Relaxed structures: amorphous SiO2/HfO2 with an oxide layer of 75% Cs and 25% Ac

Each slab has the added oxide between SiO2 below and HfO2 above. Learned potentials melted, quenched and relaxed it. DFT then relaxed only its middle, for up to 12 steps.

A slab (Ac2Cs6Hf24O102Si24), relaxed in r2SCAN:
158
Lattice="10.5 0 0 0 10.5 0 0 0 30" pbc="T T F"
O 4.267 8.167 5.018
O 4.216 2.88 5.147
O 5.078 5.465 5.072
O 3.462 0.288 5.261
O 1.594 2.156 5.541
O 9.48 2.924 5.458
O 6.843 3.628 5.511
Si 5.203 6.975 5.697
O 1.657 8.867 5.657
Si 3.172 1.799 5.818
Si 5.261 3.991 5.772
O 6.788 7.422 5.8
Si 3.259 9.254 5.769
O 10.28 0.239 5.894
O 8.656 5.58 5.981
O 9.494 8.159 6.03
Si 0.085 1.847 6.09
Si 8.335 3.964 6.085
Si 0.212 9.227 6.381
Si 8.275 7.118 6.462
O 4.516 6.729 7.137
O 3.715 9.208 7.339
O 3.427 1.845 7.429
O 4.916 3.97 7.384
O 0.013 2.103 7.691
O 8.313 3.641 7.666
O 0.502 9.185 7.999
O 8.092 7.309 8.082
Si 3.869 7.798 8.137
Si 4.4 2.756 8.357
Si 9.313 2.744 8.559
O 2.362 7.375 8.565
O 5.733 1.923 8.752
O 8.404 1.517 9.126
Si 1.037 8.121 9.105
O 10.363 7.015 9.35
Si 8.774 7.243 9.536
O 4.778 7.802 9.471
O 9.979 3.719 9.661
Si 6.943 1.796 9.767
O 3.61 3.038 9.761
O 8.085 6.048 10.402
O 3.314 0.435 10.458
O 8.546 8.597 10.459
O 1.305 8.882 10.5
O 7.165 3.166 10.631
O 6.572 0.607 10.786
Si 2.9 1.992 10.838
O 1.318 2.399 10.924
Si 4.492 7.472 11.036
Si 0.266 3.619 11.075
O 3.311 6.376 11.2
O 1.008 4.974 11.538
O 5.842 6.776 11.691
Si 7.337 6.206 11.832
O 4.205 8.855 11.784
O 9.505 3.235 12.119
Si 7.868 3.297 12.083
Si 1.215 8.838 12.117
Si 8.666 8.768 12.079
Si 3.68 10.487 12.055
Si 2.187 5.898 12.314
Si 6.61 0.569 12.392
O 3.421 1.773 12.363
O 10.155 9.204 12.538
O 7.404 4.774 12.629
O 1.409 7.334 12.663
O 8.201 7.313 12.702
O 7.669 9.872 12.748
O 2.221 9.949 12.774
O 7.252 2.014 12.937
O 5.16 0.22 12.982
O 2.723 5.22 13.612
Cs 10.149 5.565 14.738
Cs 5.589 8.118 14.667
Cs 4.515 3.32 14.913
Cs 9.385 0.763 14.982
Cs 2.488 0.007 16.347
O 7.409 7.087 16.627
O 8.045 3.889 16.721
O 6.603 9.95 16.805
O 9.753 9.412 17.21
O 10.4 1.663 17.407
O 10.171 5.093 17.465
O 4.43 1.603 17.592
Hf 8.009 5.609 17.795
Hf 7.962 8.759 17.755
Hf 6.111 0.935 18.093
Hf 9.231 3.051 18.123
Cs 4.239 6.864 18.084
O 7.47 2.221 18.724
Hf 10.394 0.084 18.837
O 9.015 7.205 18.822
O 1.824 0.131 19.006
O 6.523 5.181 18.982
O 1.625 7.528 19.012
Hf 0.36 6.045 19.139
O 8.224 10.227 19.145
O 9.117 4.507 19.594
O 6.776 8.133 19.605
O 1.739 4.687 19.753
O 5.815 0.599 20.028
O 9.67 1.685 20.036
Ac 3.425 1.087 20.521
O 3.924 8.635 20.466
O 10.343 9.233 20.465
Hf 7.699 1.034 20.687
O 4.785 3.577 20.672
Hf 8.746 8 20.77
Hf 6.446 4.671 20.889
Hf 1.7 8.287 20.937
O 10.313 6.691 21.002
Hf 3.204 4.753 21.146
O 4.925 6.101 21.072
Hf 5.583 7.991 21.19
Ac 10.261 3.588 21.476
O 7.607 2.974 21.594
O 7.478 6.507 21.649
O 2.275 3.041 21.721
O 2.39 6.513 21.741
O 7.675 9.739 21.675
O 2.222 10 21.779
O 0.904 1.208 23.321
O 6.154 1.205 23.321
O 0.904 4.706 23.323
O 6.151 4.707 23.323
O 0.903 8.207 23.32
O 6.154 8.203 23.32
O 3.431 1.207 23.522
O 8.684 1.204 23.521
O 3.431 4.71 23.521
O 8.681 4.701 23.522
O 3.432 8.207 23.519
O 8.682 8.204 23.518
Hf 2.321 2.958 23.805
Hf 7.571 2.952 23.807
Hf 2.32 6.458 23.806
Hf 7.571 6.453 23.805
Hf 2.321 9.956 23.806
Hf 7.572 9.955 23.805
Hf 4.906 1.205 24.908
Hf 10.16 1.202 24.909
Hf 4.906 4.707 24.909
Hf 10.157 4.701 24.908
Hf 4.909 8.205 24.907
Hf 10.156 8.203 24.907
O 0.955 2.954 25.279
O 3.761 2.959 25.334
O 6.201 2.954 25.277
O 9.014 2.952 25.333
O 0.955 6.457 25.279
O 3.764 6.459 25.333
O 6.205 6.458 25.28
O 9.014 6.453 25.331
O 0.955 9.954 25.279
O 3.763 9.955 25.332
O 6.204 9.958 25.277
O 9.014 9.953 25.332

A slab (Ac2Cs6Hf24O102Si24), relaxed in r2SCAN:
158
Lattice="10.5 0 0 0 10.5 0 0 0 30" pbc="T T F"
O 6.141 0.869 5.169
O 5.346 5.989 5.347
O 4.824 8.987 5.29
O 6.362 3.542 5.396
O 8.602 1.873 5.456
O 3.577 0.885 5.79
Si 7.016 2.098 5.796
Si 4.957 0.007 5.897
O 0.947 1.643 5.93
O 10.083 3.88 5.919
O 1.465 5.712 6.024
O 9.335 6.486 5.98
Si 5.143 7.518 5.957
Si 9.977 2.309 6.265
Si 5.979 4.816 6.326
O 6.708 7.78 6.438
Si 10.425 5.354 6.476
Si 2.174 0.802 6.61
O 1.809 9.721 6.582
O 3.753 7.246 6.82
Si 7.979 6.825 6.856
O 7.331 5.355 7.045
Si 2.366 6.455 7.174
O 6.782 2.084 7.409
O 5.356 10.391 7.495
O 5.014 4.557 7.606
O 1.222 7.476 7.72
O 9.706 1.882 7.811
Si 1.21 9.049 7.929
O 10.347 5.186 8.091
O 2.41 1.189 8.206
O 8.545 7.534 8.175
O 10.334 9.829 8.205
Si 6.513 0.741 8.266
O 2.702 5.34 8.301
O 7.905 10.429 8.284
Si 9.359 0.531 8.646
Si 4.13 4.897 8.922
O 2.123 9.355 9.249
Cs 8.047 3.822 9.493
O 4.834 6.202 9.637
Si 2.395 0.427 9.694
O 6.222 1.236 9.771
Si 8.274 7.756 9.752
O 4.071 3.713 9.983
O 3.895 0.374 10.327
O 9.29 0.58 10.273
Cs 1.017 3.811 10.315
O 7.401 6.509 10.382
O 7.494 9.077 10.376
O 9.661 8.239 10.548
O 1.411 1.08 10.709
Si 5.839 6.345 10.905
Si 5.205 0.939 11.019
Si 8.902 9.678 11.03
Si 4.453 3.807 11.623
O 5.759 4.897 11.662
O 5.395 7.61 11.783
O 5.099 2.32 11.872
Cs 2.035 7.262 12.048
O 5.78 10.323 12.024
O 3.232 4.251 12.469
O 8.996 9.954 12.59
Si 5.619 8.903 12.782
O 6.984 8.629 13.585
Cs 1.307 1.197 13.737
O 4.305 8.95 13.68
Cs 8.095 5.428 13.941
Si 8.44 9.24 13.987
O 9.432 8.053 14.388
O 1.827 8.681 14.497
Si 3.31 9.014 15.001
O 8.338 10.447 15.047
O 1.532 6.306 15.65
O 3.373 10.393 15.773
O 3.9 7.668 15.922
Hf 0.29 7.959 15.933
O 7.008 6.942 16.056
Cs 4.878 3.397 16.288
O 0.105 10 16.299
Si 9.235 0.385 16.374
O 9.581 1.955 16.391
O 8.781 4.557 16.557
Si 2.656 6.772 16.71
Hf 5.708 7.875 17.274
O 9.748 7.107 17.393
O 1.873 8.052 17.418
O 5.766 9.836 17.415
Hf 7.965 6.08 17.616
O 8.425 0.022 17.728
O 3.17 5.619 17.68
Hf 9.46 3.389 17.95
O 5.86 5.721 18.017
Ac 2.345 0.085 18.062
O 7.34 7.821 18.581
O 0.561 1.922 18.748
O 4.682 1.529 18.757
O 4.348 7.661 18.764
Hf 6.446 0.391 18.93
O 7.911 2.146 18.881
O 0.283 4.456 19.165
O 8.22 4.636 19.171
O 0.283 9.597 19.217
Hf 9.56 0.513 19.433
Hf 4.39 5.66 19.438
Ac 0.748 7.257 19.654
O 3.019 4.037 19.871
O 2.719 9.605 20.1
O 5.646 4.16 20.258
O 5.779 9.571 20.254
O 8.104 10.084 20.289
Hf 4.289 2.569 20.44
Hf 1.036 3.087 20.382
Hf 7.487 3.322 20.51
Hf 7.543 8.152 20.522
Hf 4.146 8.5 20.588
O 2.938 6.744 20.813
O 2.494 1.745 20.947
O 6.174 1.741 20.932
O 9.61 2.101 20.911
O 5.892 6.952 20.947
O 9.223 7.082 20.907
O 0.762 2.975 22.609
O 4.256 2.977 22.608
O 7.764 2.974 22.606
O 0.761 8.224 22.604
O 4.256 8.226 22.604
O 7.763 8.225 22.602
O 0.765 0.448 22.799
O 7.765 0.45 22.8
O 4.264 0.452 22.798
O 0.766 5.697 22.8
O 4.263 5.7 22.799
O 7.766 5.698 22.794
Hf 2.513 1.569 23.092
Hf 6.015 1.566 23.09
Hf 9.516 1.566 23.092
Hf 2.514 6.817 23.091
Hf 6.016 6.816 23.085
Hf 9.516 6.815 23.087
Hf 0.765 4.231 24.193
Hf 4.264 4.234 24.191
Hf 7.766 4.232 24.187
Hf 0.764 9.479 24.189
Hf 4.263 9.483 24.189
Hf 7.765 9.479 24.187
O 2.515 0.132 24.618
O 6.014 0.131 24.617
O 9.515 0.129 24.619
O 2.513 2.941 24.564
O 6.013 2.942 24.558
O 9.515 2.939 24.562
O 2.517 5.383 24.62
O 6.017 5.382 24.614
O 9.513 5.382 24.616
O 2.512 8.191 24.56
O 6.014 8.19 24.553
O 9.513 8.188 24.557

A slab (Ac2Cs6Hf24O102Si24), relaxed in r2SCAN:
158
Lattice="10.5 0 0 0 10.5 0 0 0 30" pbc="T T F"
O 1.266 4.502 5.012
O 0.423 7.21 5.121
O 9.204 5.132 5.189
O 2.024 1.841 5.338
O 6.231 4.824 5.377
O 7.524 7.031 5.446
O 1.295 9.807 5.405
O 6.347 9.361 5.527
Si 0.225 5.643 5.577
O 9.134 9.117 5.56
O 3.734 3.728 5.721
Si 2.143 3.384 5.841
Si 7.704 5.474 5.784
Si 0.193 8.676 5.845
O 3.873 10.435 5.929
Si 7.675 8.526 6.007
Si 2.305 0.413 6.071
Si 4.957 4.532 6.406
Si 5.14 9.681 6.602
O 4.251 5.845 7.044
O 0.579 5.734 7.17
O 7.866 5.01 7.332
O 4.654 8.32 7.341
O 1.551 3.405 7.383
O 0.396 8.59 7.437
O 5.615 3.677 7.622
O 7.579 8.41 7.633
O 2.048 0.667 7.655
O 5.914 10.472 7.804
O 7.849 2.363 8.071
Si 4.088 7.032 8.131
Si 7.139 3.821 8.151
Si 1.022 4.642 8.295
O 2.556 7.418 8.482
Si 7.001 9.549 8.627
O 10.318 1.386 8.807
Si 1.189 8.236 8.785
Si 1.228 0.65 9.046
O 8.236 10.47 9.077
Si 8.735 1.501 9.178
O 10.286 4.625 9.34
O 2.33 4.748 9.321
O 5.01 6.667 9.365
O 3.986 10.442 9.501
O 1.215 9.618 9.597
O 6.963 4.377 9.667
O 0.363 7.208 9.73
O 6.248 9.183 10.046
O 2.029 1.405 10.245
O 4.054 2.85 10.438
Si 10.159 5.913 10.38
Si 3.628 1.259 10.478
O 8.556 2.126 10.625
O 8.595 6.243 10.56
Si 3.021 4.158 10.681
Si 4.808 9.614 10.677
Si 7.408 5.221 10.968
Si 4.831 6.647 10.961
O 3.789 5.464 11.33
O 4.332 8.181 11.366
O 6.242 6.201 11.583
O 4.464 0.419 11.702
O 2.044 3.64 11.828
O 0.308 5.546 11.8
O 7.822 4.187 12.113
Si 8.558 2.681 12.185
O 10.115 3.044 12.533
Si 0.75 4.202 12.703
O 7.802 1.766 13.187
Cs 5.161 3.125 13.719
Cs 1.885 7.418 14.056
O 1.109 4.582 14.172
Cs 7.065 9.893 14.603
Cs 1.171 0.949 15.871
Cs 9.228 3.928 15.996
O 4.769 1.44 16.205
O 7.424 1.594 16.514
O 6.129 3.877 16.561
O 1.48 8.267 16.573
Si 6.002 2.272 16.86
O 9.312 9.62 16.928
O 6.285 9.8 17.448
O 5.472 6.58 17.489
Cs 2.519 5.522 17.742
Hf 0.218 8.603 17.927
Hf 8.092 0.278 18.02
O 9.693 1.695 17.96
Hf 4.49 0.354 18.168
O 2.622 0.93 18.236
Hf 6.318 4.967 18.3
O 5.675 2.107 18.465
Hf 6.267 8.056 18.605
O 7.686 6.417 18.665
O 0.05 6.873 18.916
O 4.447 8.963 18.997
O 7.969 9.098 19.271
O 7.963 4.029 19.381
O 1 9.623 19.421
O 0.243 4.204 19.5
Hf 9.368 2.503 19.649
O 4.838 4.806 19.601
O 7.914 1.191 19.898
Hf 9.219 5.709 19.949
O 4.346 0.595 20.18
Hf 2.104 0.831 20.211
O 5.913 7.612 20.641
O 0.411 1.889 20.814
O 2.872 2.622 20.795
Ac 5.532 2.53 21.12
O 8.965 7.296 21.133
O 3.359 7.564 21.117
Hf 4.514 9.226 21.127
Hf 4.605 5.974 21.243
Hf 1.239 3.756 21.304
Ac 0.971 7.947 21.303
Hf 8.083 9.067 21.326
O 10.005 4.916 21.753
O 2.754 5.084 21.768
O 9.743 9.893 21.814
O 2.666 10.08 21.75
O 6.278 10.091 21.814
O 6.131 4.892 21.874
O 1.034 3.574 23.453
O 4.537 3.566 23.456
O 8.033 3.569 23.453
O 1.029 8.82 23.453
O 4.535 8.816 23.458
O 8.025 8.819 23.456
O 1.032 6.096 23.639
O 4.531 6.09 23.646
O 8.029 6.094 23.643
O 1.034 0.844 23.655
O 4.534 0.841 23.662
O 8.032 0.845 23.657
Hf 2.779 4.977 23.937
Hf 6.281 4.975 23.937
Hf 9.78 4.979 23.931
Hf 2.782 10.23 23.949
Hf 6.283 10.227 23.95
Hf 9.781 10.23 23.942
Hf 1.034 2.316 25.039
Hf 4.535 2.312 25.043
Hf 8.036 2.315 25.041
Hf 1.03 7.56 25.032
Hf 4.532 7.557 25.037
Hf 8.03 7.558 25.035
O 2.781 3.603 25.409
O 6.286 3.602 25.411
O 9.783 3.605 25.404
O 2.776 8.848 25.411
O 6.279 8.846 25.416
O 9.777 8.849 25.407
O 2.783 1.164 25.475
O 6.285 1.162 25.478
O 9.785 1.164 25.47
O 2.778 6.408 25.463
O 6.28 6.406 25.463
O 9.782 6.409 25.459

A slab (Ac2Cs6Hf24O102Si24), relaxed in r2SCAN:
158
Lattice="10.5 0 0 0 10.5 0 0 0 30" pbc="T T F"
O 4.432 2.27 5.018
O 1.666 3.479 5.135
O 6.175 0.134 5.303
O 7.003 2.709 5.436
O 9.395 3.806 5.362
Si 5.783 1.675 5.745
O 8.606 9.774 5.687
Si 3.135 2.977 5.751
O 7.207 5.324 5.978
O 6.801 7.912 5.96
O 0.163 8.031 6.01
Si 0.353 3.848 6.087
Si 7.929 3.869 6.089
Si 7.053 9.508 6.13
O 0.58 0.2 6.244
O 3.737 4.37 6.316
Si 10.016 9.482 6.427
O 2.503 6.864 6.463
O 0.433 5.36 6.703
O 2.725 1.775 6.757
Si 6.63 6.561 6.865
Si 0.928 6.899 6.916
Si 3.577 5.791 7.062
Si 1.262 1.297 7.246
O 0.365 2.667 7.233
O 5.041 6.431 7.154
O 5.627 1.62 7.38
O 8.175 3.65 7.675
O 6.676 9.743 7.703
O 9.646 9.429 7.995
O 7.392 6.573 8.31
Si 6.426 0.661 8.437
O 2.892 5.455 8.493
O 0.65 7.372 8.471
O 1.536 0.612 8.675
O 7.923 1.244 8.7
Si 8.37 2.79 9.074
Si 10.261 8.522 9.19
O 5.56 0.238 9.76
O 9.831 2.932 9.835
Si 7.814 6.872 9.822
O 8.986 7.97 9.996
Si 2.49 5.389 10.067
Si 1.607 0.141 10.191
O 7.286 3.179 10.243
O 1.882 3.836 10.255
O 8.4 5.468 10.34
O 0.632 9.352 10.274
O 1.331 6.322 10.727
O 6.59 7.357 10.727
O 3.112 10.422 10.658
Si 0.633 2.932 10.837
O 3.848 5.747 10.829
O 4.387 8.236 10.783
Si 4.655 9.84 10.838
O 1.054 1.376 11.059
Si 7.434 4.497 11.209
Si 5.158 6.671 11.382
O 5.998 5.109 11.495
Cs 4.262 2.78 12.026
Si 0.977 6.608 12.303
O 5.067 10.244 12.346
O 0.464 3.319 12.401
O 9.88 6.354 12.511
O 8.21 4.202 12.594
O 1.449 8.021 12.859
Cs 8.073 8.887 12.885
O 4.981 6.994 12.966
O 1.751 5.425 13.165
Si 8.909 5.416 13.481
Ac 3.583 8.664 13.586
Si 0.92 4.149 13.731
O 7.918 6.326 14.268
O 10.008 4.581 14.402
O 1.845 3.361 14.812
Cs 5.502 5.754 16
O 1.79 5.618 16.144
O 3.341 8.432 16.101
Cs 9.92 0.979 16.441
Si 2.007 4.007 16.394
Cs 5.692 1.925 16.468
Cs 9.146 6.013 16.817
Hf 1.838 7.45 16.87
O 3.411 3.677 17.082
O 0.342 8.61 17.146
O 0.704 3.471 17.195
O 7.479 3.834 17.365
Ac 4.157 9.154 18.644
O 6.189 0.006 18.842
O 4.933 5.392 18.817
O 2.134 7.448 18.809
O 9.273 2.266 19.038
O 6.091 7.758 18.952
O 9.223 10.147 19.03
O 1.96 10.151 18.968
O 2.311 2.289 19.156
O 5.7 2.721 19.228
Hf 0.548 3.389 19.223
Hf 7.665 3.609 19.232
O 9.105 7.654 19.177
Hf 0.382 8.94 19.324
Hf 3.864 3.789 19.442
O 1.928 4.833 19.558
O 9.618 4.801 19.589
Hf 7.531 9.061 19.559
O 7.301 5.242 20.42
Hf 5.606 6.366 20.448
O 4.083 0.013 20.594
Hf 2.261 0.927 20.62
Hf 5.771 1.182 20.6
Hf 9.249 1.004 20.672
Hf 2.418 6.42 20.669
Hf 9.038 6.371 20.667
O 3.967 7.719 20.914
O 0.432 10.285 20.93
O 0.513 7.422 20.971
O 7.495 10.397 21.038
O 0.47 2.399 21.067
O 7.563 2.416 21.066
O 3.976 2.453 21.114
O 3.981 5.134 21.053
O 7.445 7.688 21.144
O 2.234 1.261 22.745
O 5.736 1.265 22.745
O 9.242 1.26 22.746
O 2.233 6.511 22.746
O 5.732 6.513 22.744
O 9.242 6.512 22.746
O 2.234 3.789 22.942
O 5.731 3.792 22.938
O 9.231 3.789 22.943
O 2.23 9.039 22.945
O 5.73 9.04 22.942
O 9.228 9.038 22.944
Hf 0.482 2.676 23.229
Hf 3.982 2.677 23.229
Hf 7.48 2.679 23.23
Hf 0.48 7.926 23.232
Hf 3.979 7.928 23.231
Hf 7.478 7.928 23.232
Hf 2.231 0.013 24.331
Hf 5.731 0.014 24.33
Hf 9.231 0.012 24.331
Hf 2.233 5.262 24.331
Hf 5.731 5.263 24.329
Hf 9.234 5.263 24.33
O 0.483 1.306 24.703
O 3.981 1.308 24.702
O 7.483 1.308 24.7
O 0.484 6.557 24.706
O 3.981 6.559 24.703
O 7.482 6.557 24.701
O 0.483 4.116 24.753
O 3.983 4.117 24.755
O 7.479 4.118 24.755
O 0.479 9.366 24.756
O 3.982 9.368 24.756
O 7.477 9.366 24.758

A slab (Ac2Cs6Hf24O102Si24), relaxed in r2SCAN:
158
Lattice="10.5 0 0 0 10.5 0 0 0 30" pbc="T T F"
O 7.487 4.775 5.029
O 4.785 4.361 5.138
O 6.222 2.207 5.301
O 2.153 3.563 5.498
O 9.976 4.324 5.462
O 9.567 6.902 5.494
Si 6.265 3.812 5.587
O 1.538 8.068 5.714
O 0.274 1.742 5.788
Si 8.825 5.439 5.792
O 9.984 9.557 5.883
O 6.051 10.086 5.861
O 8.296 1.01 5.955
Si 0.625 3.317 6.032
Si 3.409 4.463 6.021
O 2.889 5.972 6.043
O 4.306 8.141 6.118
Si 10.488 8.053 6.232
Si 6.728 1.001 6.285
Si 9.77 0.587 6.375
Si 2.859 7.511 6.483
Si 5.507 8.925 6.864
O 6.395 3.799 7.208
O 8.242 5.737 7.278
O 6.797 7.999 7.302
O 0.604 3.731 7.587
O 3.838 4.085 7.555
O 6.477 1.127 7.913
O 0.049 7.833 7.884
O 9.853 0.628 7.982
Si 7.15 6.618 8.095
O 2.609 7.785 8.066
Si 5.287 4.387 8.217
O 4.895 9.647 8.183
O 5.663 5.964 8.283
Si 1.257 8.093 8.915
Si 5.9 0.117 9.064
Si 0.659 3.336 9.132
Si 0.182 0.503 9.381
O 1.173 1.815 9.415
O 1.114 9.64 9.431
O 7.678 7.073 9.544
O 9.614 3.458 9.6
O 5.322 3.87 9.728
O 7.014 9.601 9.742
O 1.55 4.424 9.958
O 1.158 7.097 10.198
O 5.273 0.946 10.279
Si 6.834 8.155 10.431
O 9.732 0.524 10.674
O 5.241 7.814 10.741
Si 1.081 5.635 10.941
O 7.593 4.362 10.984
Si 9.137 3.979 11.055
Si 5.999 4.162 11.171
O 10.037 5.311 11.372
O 7.42 1.027 11.836
Si 5.795 1.264 11.843
O 5.534 5.505 11.926
O 7.236 7.749 11.982
Si 9.029 1.153 12.062
O 9.403 2.78 12.1
O 5.633 2.896 12.081
O 2.007 5.734 12.25
Si 5.66 7.111 12.224
Cs 2.964 9.077 12.331
O 4.975 0.453 12.893
Cs 9.888 8.168 12.997
O 9.579 0.452 13.347
Cs 1.977 1.893 13.485
O 5.054 7.517 13.594
Si 1.898 5.632 13.906
O 3.031 4.571 14.421
O 0.442 5.104 14.379
O 1.975 7.098 14.592
Cs 6.743 5.051 14.761
Cs 6.851 9.79 14.845
O 9.013 7.283 15.775
Si 3.062 4.071 16.031
Hf 0.306 6.421 16.046
O 2.152 2.733 16.213
O 4.635 3.633 16.22
O 2.543 10.338 16.474
Cs 9.421 2.47 16.701
O 2.402 5.315 16.87
Ac 3.271 8.155 16.853
O 0.997 7.809 17.172
O 6.622 1.017 17.257
O 6.598 6.289 17.387
O 9.852 5.506 17.55
Hf 2.208 1.293 17.705
Hf 5.572 2.659 17.743
Hf 8.38 6.976 17.699
O 3.926 1.709 18.434
O 7.263 3.66 18.452
O 8.077 8.857 18.577
O 5.056 9.395 18.582
O 1.113 2.839 18.803
O 4.615 4.109 18.883
Hf 6.796 0.028 19.014
O 1.036 0.235 19.127
O 2.657 7.777 19.24
Ac 1.335 5.402 19.309
Hf 6.125 5.431 19.256
O 8.516 1.187 19.601
O 7.912 6.386 19.7
O 5.984 1.754 19.91
O 10.307 7.363 19.879
O 4.967 6.713 20.059
Hf 1.129 8.94 20.077
Hf 7.901 2.9 20.315
Hf 4.459 8.54 20.291
Hf 0.734 1.948 20.494
Hf 4.145 2.84 20.473
Hf 8.463 8.156 20.495
O 9.807 3.608 20.717
O 2.62 1.68 20.816
O 6.484 9.334 20.807
O 6.341 4.211 20.924
O 2.848 4.342 20.919
O 2.821 9.533 20.984
O 9.825 9.609 20.952
O 1.053 2.975 22.533
O 4.556 2.971 22.532
O 8.05 2.973 22.53
O 1.057 8.225 22.537
O 4.551 8.223 22.531
O 8.052 8.222 22.534
O 8.053 0.249 22.728
O 1.053 0.252 22.729
O 4.551 0.251 22.73
O 1.054 5.503 22.728
O 4.553 5.5 22.725
O 8.053 5.502 22.728
Hf 2.803 4.388 23.014
Hf 6.302 4.388 23.014
Hf 9.802 4.39 23.015
Hf 2.802 9.637 23.019
Hf 6.301 9.638 23.016
Hf 9.803 9.639 23.018
Hf 1.053 1.725 24.118
Hf 4.552 1.725 24.119
Hf 8.052 1.726 24.116
Hf 1.055 6.974 24.12
Hf 4.553 6.975 24.116
Hf 8.053 6.975 24.119
O 2.801 0.579 24.545
O 6.303 0.58 24.54
O 9.802 0.58 24.543
O 2.804 3.02 24.49
O 6.303 3.022 24.492
O 9.8 3.022 24.489
O 2.804 5.827 24.541
O 6.303 5.829 24.54
O 9.804 5.829 24.542
O 2.806 8.27 24.496
O 6.3 8.271 24.49
O 9.802 8.271 24.494

A slab (Ac2Cs6Hf24O102Si24), relaxed in r2SCAN:
158
Lattice="10.5 0 0 0 10.5 0 0 0 30" pbc="T T F"
O 8.751 1.072 5.061
O 0.899 1.515 5.177
O 9.747 3.645 5.268
O 7.981 8.925 5.338
O 6.188 0.344 5.538
O 9.071 6.394 5.545
O 3.649 1.097 5.592
Si 9.928 2.061 5.648
Si 7.746 10.481 5.778
O 7.373 4.471 5.917
Si 8.949 4.845 6.05
Si 2.13 1.106 6.176
Si 8.864 7.868 6.22
O 10.311 8.581 6.299
Si 5.07 1.144 6.391
O 5.533 2.681 6.557
O 1.906 10.106 6.752
Si 6.373 3.944 7.067
O 9.815 1.931 7.277
O 2.064 2.247 7.309
O 8.029 0.079 7.383
O 5.334 5.141 7.408
Si 0.784 9.171 7.436
O 9.45 4.824 7.607
O 8.181 7.773 7.705
O 4.922 0.519 7.891
O 1.421 7.861 8.121
Si 9.256 0.728 8.216
O 7.304 3.575 8.361
O 10.433 10.126 8.448
O 3.167 4.187 8.558
Si 4.35 5.271 8.677
Si 2.384 2.801 8.773
O 3.718 6.763 8.756
Si 8.479 4.585 8.905
Si 7.859 7.553 9.247
Si 4.51 0.578 9.427
Si 2.251 7.253 9.376
O 7.812 5.954 9.456
O 8.701 1.257 9.608
O 3.422 1.77 9.594
O 1.056 2.818 9.65
O 6.466 8.251 9.688
O 4.082 9.547 9.896
O 5.183 4.955 10.02
O 1.564 5.888 10.003
O 9.039 8.229 10.128
O 9.309 4.023 10.158
O 5.931 0.399 10.278
Si 5.58 9.3 10.555
O 2.119 8.216 10.686
Si 0.048 3.245 10.822
Si 8.541 1.286 11.219
Si 4.951 4.994 11.609
Si 1.785 5.514 11.574
O 9.983 1.988 11.678
Si 9.019 8.77 11.657
O 7.379 2.211 11.767
O 8.411 10.268 11.765
O 0.878 4.19 11.859
O 3.356 5.265 11.891
O 5.628 8.743 12.084
Si 1.521 8.262 12.226
O 0.004 8.861 12.223
O 5.246 3.613 12.314
O 5.886 6.147 12.253
O 8.053 7.742 12.468
O 1.289 6.658 12.589
O 5.167 1.106 12.932
Si 6.158 2.342 12.883
Si 6.481 7.537 12.868
O 2.38 9.027 13.29
Cs 2.336 2.35 13.853
O 6.806 2.812 14.265
Cs 8.901 4.992 14.432
O 6.28 7.567 14.427
Ac 4.417 9.859 14.422
Cs 4.469 5.273 15.218
O 6.781 10.122 15.401
Cs 9.891 0.057 15.859
O 4.167 1.188 15.867
O 1.037 3.982 15.881
Ac 6.365 1.825 16.435
O 8.72 7.996 16.547
O 4.706 8.386 16.501
Hf 6.647 8.553 16.491
O 8.813 3.136 16.984
O 6.3 4.28 16.955
Cs 2.034 7.161 17.272
Hf 0.186 3.658 17.517
Hf 7.67 4.31 18.25
O 9.487 5.493 18.196
O 6.959 9.773 18.172
O 0.56 1.815 18.325
O 7.109 6.747 18.439
Hf 8.974 7.637 18.431
Cs 3.315 0.577 18.587
O 10.045 9.521 18.825
O 1.519 4.605 18.886
O 6.954 2.257 19.005
O 0.051 7.158 19.692
O 9.405 3.472 19.8
O 6.598 4.665 19.974
O 2.244 8.511 20.029
O 4.337 3.108 20.064
Hf 6.99 10.057 20.11
Hf 10.387 1.733 20.163
Hf 10.337 5.22 20.289
O 8.132 8.351 20.319
O 5.481 8.551 20.317
Hf 6.726 6.678 20.388
Hf 2.72 4.131 20.465
Hf 0.253 9 20.518
Hf 6.152 2.795 20.645
O 8.632 0.641 20.92
O 1.328 2.934 20.947
O 1.191 0.295 20.953
O 5.484 0.745 20.956
O 4.74 6.211 21.013
O 1.686 5.794 21.127
O 8.552 5.888 21.054
Hf 3.752 8.061 21.06
O 3.284 4.381 22.63
O 6.785 4.383 22.627
O 10.292 4.389 22.632
O 3.285 9.633 22.625
O 6.79 9.632 22.626
O 10.284 9.638 22.627
O 3.287 1.659 22.822
O 6.789 1.659 22.821
O 10.287 1.666 22.818
O 3.287 6.908 22.824
O 6.788 6.909 22.822
O 10.289 6.914 22.821
Hf 1.535 0.548 23.108
Hf 5.036 0.546 23.109
Hf 8.539 0.546 23.111
Hf 1.537 5.796 23.116
Hf 5.037 5.795 23.113
Hf 8.539 5.797 23.112
Hf 3.286 3.13 24.213
Hf 6.788 3.13 24.211
Hf 10.288 3.132 24.213
Hf 3.288 8.382 24.21
Hf 6.789 8.381 24.21
Hf 10.288 8.384 24.211
O 1.535 1.982 24.637
O 5.038 1.982 24.635
O 8.539 1.983 24.639
O 1.537 4.425 24.592
O 5.035 4.423 24.585
O 8.534 4.424 24.583
O 1.537 7.236 24.64
O 5.038 7.233 24.636
O 8.539 7.233 24.638
O 1.536 9.676 24.58
O 5.037 9.674 24.582
O 8.536 9.675 24.586
